Relaxed point defects in ScY2Ga3O9 (P63cm)

Each is one defect in a periodic cell, named by the atoms that it adds and removes. Nearby atoms may have rearranged, and its site needn't be the most stable one. Unless it was free, the lattice is the bulk crystal's, which may come from another functional.

O in place of one Sc atom (Ga18O55Sc5Y12, charge -4, atomic moments summing to 0.9 μB), loosely relaxed in r2SCAN:
90
Lattice="8.9238 5.1522 0 0 10.3043 0 0 0 11.5392" pbc="T T T"
Sc 3.004 5.136 0.02
Y 6.11 6.817 0.031
Sc 5.968 10.311 0.057
Y 0.033 6.926 0.433
Y 2.906 11.946 0.351
Y 0.022 3.42 0.496
Y 3.005 8.541 0.51
Y 5.951 13.726 0.53
O 2.155 3.598 1.296
O 4.806 5.249 1.294
O 2.122 6.606 1.331
O 7.852 6.85 1.33
O 5.16 8.663 1.269
O 1.951 10.269 1.342
O 7.739 10.339 1.311
O 5.026 11.784 1.292
O 7.965 13.784 1.344
O 2.985 1.729 3.042
O 0.068 3.445 3.005
O 5.886 3.416 3.028
O 3.029 8.526 3.036
O 0.058 6.85 3.073
Ga 5.022 8.548 3.137
Ga 2.035 3.428 3.187
Ga 4.955 5.164 3.168
Ga 2.034 6.814 3.18
Ga 7.933 6.835 3.162
Ga 1.976 10.305 3.169
Ga 7.949 10.306 3.162
Ga 4.942 11.981 3.177
Ga 7.958 13.755 3.162
O 5.952 6.839 3.304
O 3.004 5.11 3.49
O 0.01 10.3 3.462
O 5.968 10.293 3.462
O 1.987 6.911 5.041
O 4.922 8.545 5.044
O 8.044 10.268 5.029
O 7.89 13.698 5.043
O 1.979 3.327 5.088
O 5.033 5.093 5.079
O 7.99 6.917 5.078
O 2.041 10.323 5.067
O 4.903 12.055 5.071
Sc 2.996 5.119 5.783
Sc 0.01 10.29 5.813
Sc 5.972 10.279 5.756
Y 0.028 6.849 6.184
Y 5.957 6.872 6.161
Y 2.989 8.573 6.197
Y 5.944 13.704 6.233
Y 0.051 3.447 6.264
Y 2.989 12.001 6.343
O 1.293 5.202 7.003
O 3.822 6.635 6.993
O 0.893 8.731 6.996
O 6.878 8.789 6.953
O 4.238 10.25 6.989
O 6.873 11.764 6.964
O 3.851 3.647 7.061
O 7.136 5.147 7.063
O 0.865 1.493 7.161
O 5.613 7.265 8.543
O 0.007 3.654 8.619
O 3.002 8.596 8.619
O 5.971 13.573 8.591
O 3.212 11.971 8.694
O 8.904 11.967 8.668
Ga 3.819 6.846 8.922
Ga 6.989 8.669 8.89
Ga 4.056 10.28 8.907
Ga 6.941 11.945 8.902
Ga 0.547 1.609 9.02
Ga 4.017 3.393 8.961
Ga 7.152 4.957 8.958
Ga 1.048 5.171 8.95
Ga 1.057 8.499 8.952
O 5.969 10.323 9.15
O 2.983 5.125 9.217
O 0.091 10.023 9.214
O 7.525 6.806 9.323
O 6.351 4.908 10.587
O 1.135 2.05 10.667
O 1.332 8.098 10.714
O 3.994 3.351 10.832
O 0.961 5.141 10.844
O 3.984 6.903 10.797
O 7.029 8.746 10.822
O 3.949 10.218 10.802
O 6.977 12.063 10.807

O in place of one Ga atom (Ga17O55Sc6Y12, charge +1, atomic moments summing to 1.7 μB), loosely relaxed in r2SCAN:
90
Lattice="8.9238 5.1522 0 0 10.3043 0 0 0 11.5392" pbc="T T T"
Y 0.001 3.443 0.4
Y 0.002 6.86 0.4
Y 5.946 6.877 0.443
Y 5.945 13.732 0.442
Y 3.013 1.749 0.507
Y 3.011 8.554 0.506
O 1.745 10.303 1.138
O 2.048 3.69 1.204
O 2.048 6.612 1.202
O 5.143 8.812 1.219
O 7.703 10.304 1.224
O 5.145 11.796 1.219
O 4.731 5.151 1.26
O 8.075 6.643 1.294
O 8.075 13.964 1.295
O 3.127 1.971 2.847
O 3.126 8.328 2.844
O -0.001 6.823 2.941
O 5.97 6.888 2.942
O 8.923 8.628 2.942
O 5.971 13.717 2.943
Ga 2.043 3.484 3.114
Ga 4.935 5.152 3.132
Ga 2.043 6.818 3.113
Ga 7.904 7.014 3.121
Ga 4.962 8.607 3.124
Ga 7.879 10.302 3.119
Ga 4.965 11.998 3.125
Ga 7.905 13.591 3.12
O 2.984 5.15 3.444
O 5.938 10.302 3.443
O 0.243 10.303 3.533
O 1.632 10.316 3.572
O 1.981 10.306 4.906
O 1.931 3.372 5.02
O 5.03 5.153 5.009
O 1.931 6.931 5.019
O 7.911 6.873 4.978
O 4.923 8.531 5.032
O 7.988 10.304 5.018
O 4.924 12.075 5.033
O 7.911 13.733 4.977
Sc 2.956 5.152 5.73
Sc 5.936 10.304 5.753
Sc 8.833 5.152 5.91
Y 3.008 1.786 6.222
Y 5.924 3.427 6.187
Y 5.926 6.877 6.188
Y 3.006 8.519 6.221
Y 8.919 8.596 6.19
Y 8.922 12.012 6.19
O 0.896 1.491 6.993
O 3.845 3.651 7.012
O 1.216 5.151 7.001
O 7.144 5.15 7.022
O 3.844 6.653 7.012
O 0.896 8.813 6.993
O 6.821 8.778 7.007
O 4.133 10.303 6.992
O 6.822 11.831 7.007
O 2.973 1.74 8.689
O 0.012 3.411 8.677
O 5.938 3.454 8.691
O 0.012 6.895 8.675
O 5.938 6.852 8.69
O 2.973 8.567 8.69
Ga 0.986 1.692 8.91
Ga 3.953 3.466 8.921
Ga 1.026 5.152 8.882
Ga 6.942 5.153 8.924
Ga 3.953 6.839 8.921
Ga 0.986 8.613 8.91
Ga 6.919 8.604 8.892
Ga 3.972 10.305 8.913
Ga 6.92 12.004 8.893
O 2.98 5.153 9.201
O 8.9 5.153 9.182
O 5.929 10.305 9.188
O 0.894 5.151 10.742
O 1.036 1.747 10.797
O 4.009 3.369 10.802
O 6.878 5.152 10.807
O 4.01 6.933 10.802
O 6.989 8.496 10.758
O 1.033 8.556 10.796
O 3.865 10.304 10.798
O 6.99 12.112 10.759
Sc 2.958 5.151 11.52
Sc 8.892 5.152 11.494
Sc 5.955 10.304 11.505

O in place of one Ga atom (Ga17O55Sc6Y12, charge -1), loosely relaxed in r2SCAN:
90
Lattice="8.9238 5.1522 0 0 10.3043 0 0 0 11.5392" pbc="T T T"
Sc 0.087 10.304 0.009
Y 0.002 3.437 0.421
Y 5.951 3.436 0.435
Y 0.004 6.87 0.422
Y 5.955 6.869 0.437
Y 2.967 8.614 0.568
Y 2.967 11.991 0.57
O 1.735 10.302 1.085
O 2.051 3.696 1.217
O 2.049 6.605 1.217
O 5.165 8.81 1.228
O 7.71 10.306 1.245
O 5.162 11.8 1.23
O 4.724 5.153 1.262
O 8.072 6.667 1.28
O 8.068 13.942 1.281
O 3.177 2.017 2.895
O 3.19 8.272 2.883
O 0.015 3.46 2.966
O 0.014 6.845 2.968
O 5.999 6.854 2.952
O 5.995 13.751 2.954
Ga 2.054 3.483 3.123
Ga 4.948 5.152 3.145
Ga 2.054 6.821 3.122
Ga 7.963 6.933 3.144
Ga 5.002 8.586 3.13
Ga 7.902 10.306 3.135
Ga 4.995 12.021 3.131
Ga 7.958 13.679 3.146
O 3.002 5.151 3.458
O 1.479 10.257 3.515
O 5.96 10.304 3.454
O 8.911 5.153 3.55
O 1.876 10.303 4.921
O 1.92 3.398 5.033
O 5.037 5.154 5.035
O 1.923 6.911 5.032
O 7.879 6.927 5.035
O 4.946 8.527 5.044
O 7.998 10.305 5.033
O 4.948 12.081 5.044
O 7.88 13.682 5.038
Sc 2.961 5.153 5.747
Sc 5.938 10.305 5.748
Sc 8.825 5.153 5.871
Y 2.975 1.756 6.151
Y 5.925 3.426 6.219
Y 5.928 6.879 6.219
Y 2.972 8.548 6.16
Y 8.915 8.594 6.205
Y 8.918 12.016 6.205
O 0.884 1.497 7.002
O 3.826 3.629 7.016
O 1.228 5.152 7.012
O 7.144 5.152 7.049
O 3.829 6.674 7.017
O 0.882 8.807 7.005
O 6.812 8.793 7.016
O 4.132 10.305 6.973
O 6.812 11.816 7.016
O 2.973 1.723 8.668
O 5.934 3.437 8.693
O 5.935 6.872 8.694
O 2.974 8.585 8.67
O 8.921 8.583 8.66
O 8.919 12.028 8.661
Ga 0.985 1.697 8.906
Ga 3.94 3.449 8.929
Ga 1.018 5.154 8.891
Ga 6.957 5.153 8.945
Ga 3.941 6.857 8.929
Ga 0.984 8.61 8.908
Ga 6.921 8.617 8.899
Ga 3.97 10.306 8.904
Ga 6.921 11.995 8.898
O 0.002 0.002 9.189
O 2.976 5.153 9.198
O 5.934 10.306 9.173
O 0.889 5.152 10.748
O 1.033 1.826 10.766
O 3.999 3.359 10.803
O 6.852 5.152 10.798
O 4.001 6.944 10.803
O 1.032 8.479 10.766
O 6.989 8.511 10.761
O 3.909 10.305 10.785
O 6.988 12.098 10.762
Sc 2.958 5.151 11.522
Sc 5.94 10.305 11.512

O in place of one Ga atom (Ga17O55Sc6Y12, charge -3), loosely relaxed in r2SCAN:
90
Lattice="8.9238 5.1522 0 0 10.3043 0 0 0 11.5392" pbc="T T T"
Sc 0.062 10.304 0.014
Y 5.923 3.436 0.427
Y 5.925 6.867 0.428
Y 8.894 8.583 0.41
Y 8.896 12.026 0.411
Y 2.94 1.697 0.563
Y 2.937 8.606 0.563
O 1.719 10.304 1.083
O 2.01 3.716 1.182
O 4.681 5.152 1.224
O 2.011 6.586 1.181
O 8.033 6.684 1.211
O 5.134 8.818 1.218
O 7.681 10.305 1.227
O 5.135 11.79 1.218
O 8.031 13.924 1.211
O 3.171 2.107 2.824
O 3.175 8.191 2.822
O 5.953 3.457 2.893
O 5.954 6.845 2.893
O 8.902 8.595 2.925
O 8.902 12.009 2.926
Ga 2 3.504 3.102
Ga 4.932 5.152 3.121
Ga 2 6.798 3.101
Ga 7.923 6.831 3.128
Ga 4.962 8.579 3.132
Ga 7.877 10.303 3.125
Ga 4.961 12.028 3.131
Ga 7.924 13.776 3.128
O 2.982 5.151 3.433
O 5.928 10.302 3.439
O 8.561 5.151 3.534
O 3.255 10.304 4.546
O 1.914 3.404 5.011
O 5.032 5.153 5.017
O 1.917 6.898 5.01
O 7.855 7.018 5.05
O 5.04 8.449 5.027
O 1.868 10.302 5.012
O 7.989 10.305 5.016
O 5.043 12.157 5.026
O 7.855 13.589 5.049
Sc 2.966 5.151 5.74
Sc 8.831 5.153 5.67
Sc 5.923 10.304 5.731
Y 2.98 8.618 6.056
Y 2.981 11.989 6.053
Y 5.944 3.434 6.23
Y -0.001 6.872 6.2
Y 5.947 6.871 6.23
Y 8.92 8.586 6.199
O 0.863 1.515 6.992
O 3.82 3.622 7
O 7.185 5.149 7.016
O 1.234 5.151 7.01
O 3.821 6.679 6.999
O 0.864 8.79 6.993
O 6.812 8.811 7.03
O 4.205 10.304 7.032
O 6.812 11.798 7.029
O 5.928 3.438 8.682
O 5.929 6.868 8.681
O 2.966 8.597 8.672
O 8.906 8.591 8.667
O 2.965 12.013 8.672
O 8.905 12.02 8.668
Ga 0.981 1.69 8.875
Ga 3.916 3.438 8.893
Ga 1 5.153 8.878
Ga 6.966 5.153 8.911
Ga 3.917 6.866 8.892
Ga 0.981 8.615 8.874
Ga 6.912 8.622 8.895
Ga 3.968 10.305 8.908
Ga 6.912 11.987 8.895
O 2.958 5.153 9.189
O 8.918 5.154 9.195
O 5.936 10.305 9.209
O 1.023 1.83 10.744
O 0.857 5.152 10.728
O 1.023 8.474 10.743
O 3.974 3.35 10.773
O 6.812 5.151 10.765
O 3.976 6.952 10.772
O 6.959 8.503 10.755
O 3.886 10.304 10.788
O 6.96 12.104 10.755
Sc 2.928 5.151 11.495
Sc 5.914 10.304 11.51

O in place of one Ga atom (Ga17O55Sc6Y12, charge +2, atomic moments summing to 2.6 μB), loosely relaxed in r2SCAN:
90
Lattice="8.9238 5.1522 0 0 10.3043 0 0 0 11.5392" pbc="T T T"
Y 3.024 12.018 0.346
Y 0.01 6.849 0.392
Y 8.918 8.576 0.41
Y 5.952 13.726 0.438
Y 5.953 6.869 0.451
Y 3.016 8.536 0.515
O 1.758 10.305 1.119
O 2.06 6.588 1.212
O 5.147 8.805 1.224
O 7.707 10.301 1.225
O 5.103 11.789 1.214
O 2.129 3.61 1.26
O 4.731 5.147 1.264
O 8.079 6.637 1.312
O 8.084 13.952 1.291
O 3.095 2.115 2.792
O 3.104 8.364 2.847
O 0.009 6.824 2.936
O 5.958 6.887 2.945
O 8.915 8.648 2.936
O 5.982 13.715 2.933
Ga 4.922 5.151 3.133
Ga 2.033 6.843 3.124
Ga 7.89 7.014 3.128
Ga 4.957 8.617 3.124
Ga 7.872 10.323 3.123
Ga 5.01 12.021 3.097
Ga 7.921 13.596 3.118
Ga 1.944 3.582 3.184
O 5.938 10.319 3.437
O 2.96 5.174 3.459
O 0.251 10.292 3.532
O 1.635 10.31 3.568
O 1.992 10.33 4.9
O 1.921 3.366 5.043
O 5.021 5.149 5.002
O 1.923 6.944 5.028
O 7.92 6.871 4.974
O 4.919 8.535 5.025
O 7.988 10.303 5.019
O 4.853 12.081 4.985
O 7.91 13.729 4.974
Sc 2.955 5.166 5.749
Sc 5.93 10.299 5.744
Sc 8.826 5.144 5.916
Y 5.923 3.432 6.172
Y 5.93 6.872 6.178
Y 2.997 8.52 6.221
Y 8.911 8.595 6.211
Y 8.921 12.011 6.201
Y 2.992 1.791 6.265
O 0.887 1.485 7.002
O 3.851 3.657 7.015
O 7.136 5.145 7.019
O 1.217 5.15 7.008
O 3.852 6.655 7.008
O 0.887 8.81 7.001
O 6.811 8.779 7.003
O 4.138 10.31 6.987
O 6.803 11.832 6.994
O 2.977 1.738 8.725
O 0.008 3.414 8.682
O 5.945 3.447 8.69
O 0.009 6.873 8.701
O 5.944 6.854 8.693
O 2.978 8.563 8.683
Ga 0.969 1.682 8.905
Ga 3.966 3.485 8.911
Ga 1.033 5.142 8.896
Ga 6.941 5.148 8.924
Ga 3.961 6.845 8.914
Ga 0.989 8.605 8.913
Ga 6.923 8.596 8.894
Ga 3.988 10.286 8.895
Ga 6.916 11.997 8.892
O 8.899 5.142 9.188
O 2.984 5.165 9.2
O 5.942 10.293 9.188
O 1.015 1.749 10.788
O 4.024 3.388 10.788
O 0.936 5.102 10.779
O 6.872 5.147 10.81
O 4.02 6.923 10.803
O 1.045 8.548 10.8
O 7.01 8.49 10.772
O 3.883 10.262 10.777
O 6.986 12.097 10.766
Sc 8.88 5.136 11.498
Sc 3.004 5.171 11.51
Sc 5.969 10.289 11.507

O in place of one Ga atom (Ga17O55Sc6Y12, charge -2, atomic moments summing to 0.9 μB), loosely relaxed in r2SCAN:
90
Lattice="8.9238 5.1522 0 0 10.3043 0 0 0 11.5392" pbc="T T T"
Sc 0.081 10.304 0.016
Y 5.936 3.434 0.425
Y 5.933 6.871 0.427
Y 8.9 8.583 0.407
Y 8.899 12.025 0.407
Y 2.946 11.999 0.55
Y 2.946 8.606 0.552
O 1.734 10.303 1.104
O 2.021 3.702 1.19
O 4.692 5.151 1.234
O 2.018 6.596 1.189
O 8.043 6.68 1.216
O 5.135 8.819 1.221
O 7.688 10.304 1.23
O 5.136 11.792 1.22
O 8.045 13.93 1.217
O 3.178 2.088 2.847
O 3.176 8.207 2.843
O 5.964 3.46 2.911
O 5.963 6.846 2.912
O 8.908 8.59 2.939
O 8.909 12.017 2.942
Ga 2.005 3.499 3.103
Ga 4.931 5.153 3.125
Ga 2.006 6.801 3.104
Ga 7.935 6.833 3.127
Ga 4.976 8.566 3.127
Ga 7.882 10.305 3.121
Ga 4.983 12.047 3.127
Ga 7.938 13.778 3.128
O 2.976 5.148 3.44
O 5.928 10.304 3.449
O 8.599 5.155 3.556
O 3.129 10.325 4.506
O 1.825 10.287 4.858
O 1.915 3.395 5.018
O 5.024 5.152 5.022
O 1.919 6.904 5.021
O 4.991 8.477 5.036
O 7.991 10.304 5.017
O 4.999 12.134 5.036
O 7.847 7.007 5.055
O 7.85 13.604 5.055
Sc 2.956 5.149 5.73
Sc 8.77 5.154 5.712
Sc 5.933 10.305 5.732
Y 2.982 1.759 6.134
Y 2.988 8.536 6.142
Y 5.938 6.878 6.223
Y 8.909 8.588 6.199
Y 8.909 12.022 6.196
Y 5.938 13.731 6.224
O 0.888 1.489 6.97
O 3.818 3.631 7.006
O 1.23 5.152 7.006
O 7.166 5.152 7.018
O 3.819 6.665 7.008
O 0.894 8.817 6.968
O 6.803 8.81 7.021
O 4.151 10.303 6.98
O 6.805 11.797 7.022
O 2.973 1.716 8.648
O 2.974 8.585 8.647
O 8.911 8.577 8.646
O 8.913 12.035 8.644
O 5.928 3.441 8.679
O 5.929 6.864 8.678
Ga 0.98 1.684 8.875
Ga 3.927 3.447 8.912
Ga 1.006 5.152 8.875
Ga 6.963 5.152 8.92
Ga 3.929 6.854 8.913
Ga 0.98 8.621 8.876
Ga 6.91 8.62 8.89
Ga 3.966 10.303 8.897
Ga 6.912 11.99 8.889
O 2.966 5.152 9.19
O 8.917 5.153 9.18
O 5.924 10.306 9.181
O 1.03 1.829 10.739
O 0.864 5.151 10.724
O 1.031 8.475 10.74
O 6.965 8.512 10.747
O 6.967 12.095 10.746
O 3.984 3.353 10.782
O 6.828 5.153 10.773
O 3.983 6.948 10.783
O 3.886 10.303 10.778
Sc 2.935 5.151 11.505
Sc 5.918 10.304 11.505

Y in place of one O atom (Ga18O53Sc6Y13, charge +1), loosely relaxed in r2SCAN:
90
Lattice="8.9238 5.1522 0 0 10.3043 0 0 0 11.5392" pbc="T T T"
Y 2.974 1.722 0.458
Y 0.008 3.434 0.458
Y 5.904 3.41 0.456
Y 0.006 6.816 0.456
Y 5.912 6.845 0.469
Y 2.975 8.54 0.469
O 2.119 3.666 1.121
O 4.678 5.113 1.154
O 2.094 6.605 1.154
O 5.089 8.811 1.159
O 7.663 10.286 1.19
O 5.08 11.776 1.189
O 8.042 6.626 1.539
O 1.72 10.276 1.538
O 8.072 13.976 1.576
O 2.969 1.952 2.863
O 5.72 3.434 2.918
O 0.21 3.545 2.864
O 0.12 6.671 2.919
O 5.662 6.775 2.897
O 3.039 8.292 2.895
Y 0.059 0.098 3.011
Ga 2.041 3.53 3.115
Ga 4.845 5.114 3.102
Ga 2.013 6.752 3.102
Ga 5.023 8.695 3.102
Ga 7.915 10.176 3.138
Ga 4.86 11.935 3.138
Ga 7.364 7.728 3.224
Ga 3.013 10.24 3.227
Ga 7.513 13.008 3.194
O 2.968 5.136 3.43
O 6.599 11.422 3.605
O 8.03 6.676 4.702
O 1.765 10.291 4.7
O 8.064 13.965 4.698
O 4.99 5.14 5.041
O 1.961 6.89 5.041
O 1.958 3.386 5.067
O 4.97 8.606 5.058
O 8.077 10.189 5.11
O 4.791 12.086 5.11
Sc 2.968 5.137 5.753
Sc 5.986 10.363 5.782
Sc 8.907 15.422 6.062
Y 2.947 1.741 6.231
Y 0.038 3.419 6.231
Y 5.878 3.437 6.16
Y 0.041 6.808 6.159
Y 5.92 6.86 6.157
Y 2.985 8.554 6.162
O 0.856 1.477 7.04
O 3.85 3.624 7.037
O 1.217 5.145 7.037
O 7.132 5.137 7.006
O 3.869 6.696 7.003
O 0.886 8.743 7.006
O 6.841 8.736 7.024
O 4.149 10.291 7.025
O 6.858 11.874 6.975
O 2.925 1.725 8.709
O 0.034 3.393 8.708
O 5.955 3.449 8.689
O 5.949 6.818 8.697
O 0.012 6.88 8.689
O 2.932 8.559 8.696
Ga 0.976 1.686 8.949
Ga 3.95 3.451 8.913
Ga 1.017 5.145 8.913
Ga 6.934 5.138 8.929
Ga 3.952 6.841 8.905
Ga 0.984 8.572 8.93
Ga 6.933 8.579 8.911
Ga 3.966 10.292 8.912
Ga 6.94 12.019 8.904
O 2.976 5.151 9.202
O 5.957 10.314 9.195
O 8.908 15.427 9.16
O 4.028 3.309 10.762
O 0.856 5.141 10.762
O 6.931 5.127 10.844
O 4.022 6.963 10.773
O 7.005 8.442 10.772
O 0.978 8.564 10.844
O 3.812 10.285 10.772
O 7.015 12.146 10.779
O 0.973 1.681 10.851
Sc 8.908 15.426 11.439
Sc 2.966 5.133 11.485
Sc 5.945 10.292 11.504

Y in place of one O atom (Ga18O53Sc6Y13, charge +3), loosely relaxed in r2SCAN:
90
Lattice="8.9238 5.1522 0 0 10.3043 0 0 0 11.5392" pbc="T T T"
Y 5.945 3.442 0.322
Y 2.993 8.585 0.447
Y 0.06 6.863 0.537
Y 5.95 6.91 0.45
Y 2.952 12.001 0.479
O 4.691 5.145 1.147
O 2.24 6.616 1.226
O 5.083 8.811 1.239
O 5.115 11.835 1.165
O 7.991 14.002 1.204
O 1.703 10.286 1.283
O 1.661 3.439 1.613
O 8.09 7.13 1.585
O 8.025 10.101 1.586
O 5.838 3.59 2.876
O 5.795 6.792 2.896
O 0.321 7.131 2.879
O 3.002 8.578 2.93
O 3.198 11.882 2.905
Ga 4.889 5.158 3.113
Ga 7.585 6.267 3.144
Ga 2.119 6.86 3.134
Ga 1.941 10.221 3.135
Ga 7.483 11.198 3.132
Ga 5.176 11.994 3.112
Ga 7.833 13.616 3.135
Ga 2.659 3.314 3.171
Ga 4.913 8.59 3.151
Y 8.816 8.748 3.156
O 3.05 5.107 3.475
O 5.78 10.174 3.528
O 8.837 15.291 3.472
O 1.675 3.24 4.735
O 7.907 7.215 4.715
O 8.18 10.227 4.716
O 2.03 6.885 5.031
O 2.016 10.289 4.987
O 4.9 12.143 5.022
O 5.076 5.168 5.051
O 4.89 8.443 5.058
O 7.856 13.648 5.075
Sc 5.857 10.292 5.747
Sc 3.053 5.22 5.815
Sc 0.017 10.189 5.792
Y 0.012 6.838 6.129
Y 5.959 6.879 6.191
Y 2.981 8.567 6.19
Y 2.955 12.003 6.156
Y 5.945 13.725 6.24
Y 0 3.435 6.339
O 0.825 1.512 6.991
O 3.786 3.618 6.993
O 1.247 5.103 6.992
O 7.209 5.185 7
O 3.883 6.665 7.014
O 0.873 8.749 6.976
O 6.855 8.83 6.989
O 4.175 10.319 6.97
O 6.851 11.758 6.99
O 0.03 6.857 8.648
O 5.971 6.9 8.666
O 2.973 8.595 8.678
O 2.951 12.001 8.657
O 0.008 3.436 8.845
O 5.945 3.434 8.771
Ga 0.999 1.615 8.88
Ga 3.911 3.454 8.896
Ga 1.07 5.211 8.881
Ga 6.996 5.179 8.896
Ga 3.991 6.884 8.884
Ga 0.992 8.563 8.886
Ga 6.862 8.638 8.877
Ga 3.959 10.312 8.882
Ga 6.953 11.96 8.896
O 3.016 5.2 9.169
O 0.03 10.237 9.175
O 5.887 10.315 9.179
O 1.045 1.67 10.776
O 3.859 3.36 10.797
O 0.998 5.236 10.776
O 6.943 5.265 10.795
O 4.058 6.99 10.754
O 1.043 8.478 10.795
O 6.895 8.564 10.768
O 3.85 10.326 10.785
O 7.067 11.976 10.803
Sc 3.064 5.276 11.428
Y 0.013 3.447 11.478
Sc 0.049 10.179 11.47
Sc 5.842 10.319 11.477

Y in place of one O atom (Ga18O53Sc6Y13, charge +5), loosely relaxed in r2SCAN:
90
Lattice="8.9238 5.1522 0 0 10.3043 0 0 0 11.5392" pbc="T T T"
Y 5.949 13.737 0.253
Y 0.033 6.861 0.452
Y 5.938 6.898 0.453
Y 2.977 8.585 0.46
Y 2.957 11.996 0.453
O 4.699 5.067 1.205
O 5.165 11.836 1.207
O 7.991 14.005 1.205
O 2.141 6.624 1.288
O 5.094 8.844 1.289
O 1.696 10.29 1.288
O 1.702 3.457 1.587
O 8.097 7.098 1.585
O 8.055 10.044 1.587
O 5.761 6.782 2.88
O 0.022 7.073 2.879
O 2.976 8.582 2.939
O 3.145 11.897 2.879
O 5.951 13.737 2.914
Y 0.003 3.434 3.144
Ga 4.925 5.097 3.119
Ga 2.049 6.861 3.136
Ga 4.931 8.645 3.136
Ga 1.949 10.248 3.137
Ga 5.022 12.017 3.12
Ga 7.904 13.792 3.119
Ga 2.686 3.361 3.161
Ga 7.522 6.294 3.16
Ga 7.644 10.944 3.161
O 3.074 5.123 3.497
O 5.925 10.401 3.499
O 8.854 15.381 3.496
O 1.693 3.209 4.718
O 7.886 7.231 4.717
O 8.274 10.161 4.718
O 5.121 5.157 5.018
O 1.965 6.899 4.985
O 4.943 8.554 4.985
O 2.02 10.305 4.986
O 4.871 12.159 5.018
O 7.857 13.593 5.018
Sc 3.053 5.221 5.814
Sc 0.024 10.2 5.815
Sc 5.851 10.333 5.815
Y 2.944 1.714 6.181
Y 0.018 6.842 6.18
Y 5.964 6.897 6.178
Y 2.977 8.586 6.155
Y 5.951 13.737 6.238
Y 0.002 3.433 6.351
O 0.818 1.506 6.99
O 3.799 3.639 6.987
O 1.262 5.105 6.989
O 7.203 5.194 6.987
O 3.878 6.688 6.972
O 0.882 8.753 6.973
O 6.848 8.84 6.989
O 4.168 10.316 6.973
O 6.848 11.771 6.987
O 0.029 6.858 8.662
O 5.948 6.899 8.661
O 2.976 8.587 8.679
O 2.953 12.004 8.662
O 5.951 13.739 8.789
Ga 0.998 1.612 8.88
O 0.002 3.435 8.852
Ga 3.911 3.461 8.893
Ga 1.082 5.208 8.88
Ga 6.993 5.187 8.893
Ga 3.978 6.882 8.887
Ga 0.998 8.572 8.889
Ga 6.85 8.635 8.88
Ga 3.953 10.307 8.889
Ga 6.947 11.959 8.893
O 3.023 5.205 9.173
O 0.024 10.239 9.174
O 5.883 10.318 9.174
O 1.054 1.666 10.778
O 3.858 3.369 10.798
O 1.007 5.227 10.777
O 6.938 5.278 10.799
O 4.031 6.962 10.797
O 1.042 8.483 10.799
O 6.869 8.558 10.777
O 3.855 10.311 10.799
O 7.054 11.959 10.798
Y 0.002 3.435 11.453
Sc 3.041 5.245 11.464
Sc 0.049 10.201 11.466
Sc 5.838 10.313 11.465

Y in place of one O atom (Ga18O53Sc6Y13, charge -1), loosely relaxed in r2SCAN:
90
Lattice="8.9238 5.1522 0 0 10.3043 0 0 0 11.5392" pbc="T T T"
Y 8.884 8.474 0.201
Y 0.032 6.848 0.448
Y 2.962 8.556 0.403
Y 5.937 3.432 0.472
Y 5.934 6.844 0.469
Y 2.936 11.952 0.559
O 8.03 6.605 1.061
O 8.085 13.891 1.144
O 4.643 5.168 1.202
O 2.143 6.629 1.208
O 5.064 8.79 1.199
O 1.666 10.185 1.183
O 5.094 11.79 1.189
O 1.907 3.587 1.524
O 8.023 10.158 1.574
O 6.163 3.839 2.838
O 5.913 6.894 2.908
O 0.296 7.063 2.933
O 3.021 8.635 2.91
O 2.988 11.627 2.901
Ga 3.112 3.263 3.146
Ga 8.12 7.063 3.122
Ga 4.962 8.542 3.147
Ga 1.858 10.221 3.139
Ga 7.219 11.179 3.083
Ga 7.977 13.8 3.114
Y 0.679 4.587 3.178
Ga 4.972 5.233 3.152
Ga 2.15 7.049 3.172
Ga 5.074 12.226 3.15
O 8.901 5.152 3.426
O 2.992 5.397 3.478
O 5.651 10.172 3.564
O 1.88 3.409 4.779
O 8.1 10.263 4.772
O 5.008 5.129 5.081
O 7.853 6.838 5.145
O 1.93 6.944 5.107
O 4.838 8.386 5.094
O 1.984 10.221 5.071
O 4.927 12.083 5.093
O 7.888 13.659 5.06
Sc 5.841 10.244 5.722
Sc 8.871 15.417 5.745
Sc 2.991 5.182 5.786
Y 2.945 11.989 6.125
Y 5.929 6.825 6.227
Y 8.868 8.519 6.228
Y 8.894 11.995 6.195
Y 5.926 13.695 6.24
Y 2.937 8.561 6.259
O 0.876 1.517 7.016
O 3.776 3.603 7.012
O 1.191 5.07 7
O 6.823 8.808 6.995
O 4.165 10.306 6.983
O 6.821 11.733 7.003
O 7.143 5.086 7.077
O 3.809 6.616 7.062
O 0.821 8.742 7.057
O 5.941 6.883 8.693
O 2.979 8.588 8.7
O 8.903 11.948 8.689
O 2.968 11.98 8.659
O 5.892 13.642 8.723
O 8.883 8.54 8.763
Ga 0.991 1.639 8.893
Ga 3.907 3.4 8.929
Ga 1.013 5.114 8.893
Ga 6.942 5.11 8.918
Ga 3.944 6.823 8.911
Ga 0.947 8.566 8.903
Ga 6.877 8.606 8.887
Ga 3.953 10.301 8.883
Ga 6.91 11.931 8.906
O 2.962 5.115 9.205
O 5.878 10.277 9.181
O 8.911 15.437 9.223
O 1.044 8.423 10.737
O 1.122 1.741 10.757
O 3.908 3.316 10.835
O 0.921 5.105 10.784
O 6.778 5.098 10.75
O 3.996 6.907 10.76
O 6.913 8.56 10.778
O 3.851 10.311 10.781
O 7 11.974 10.807
Sc 2.989 5.161 11.509
Sc 5.824 10.292 11.479
Sc 8.898 15.395 11.508
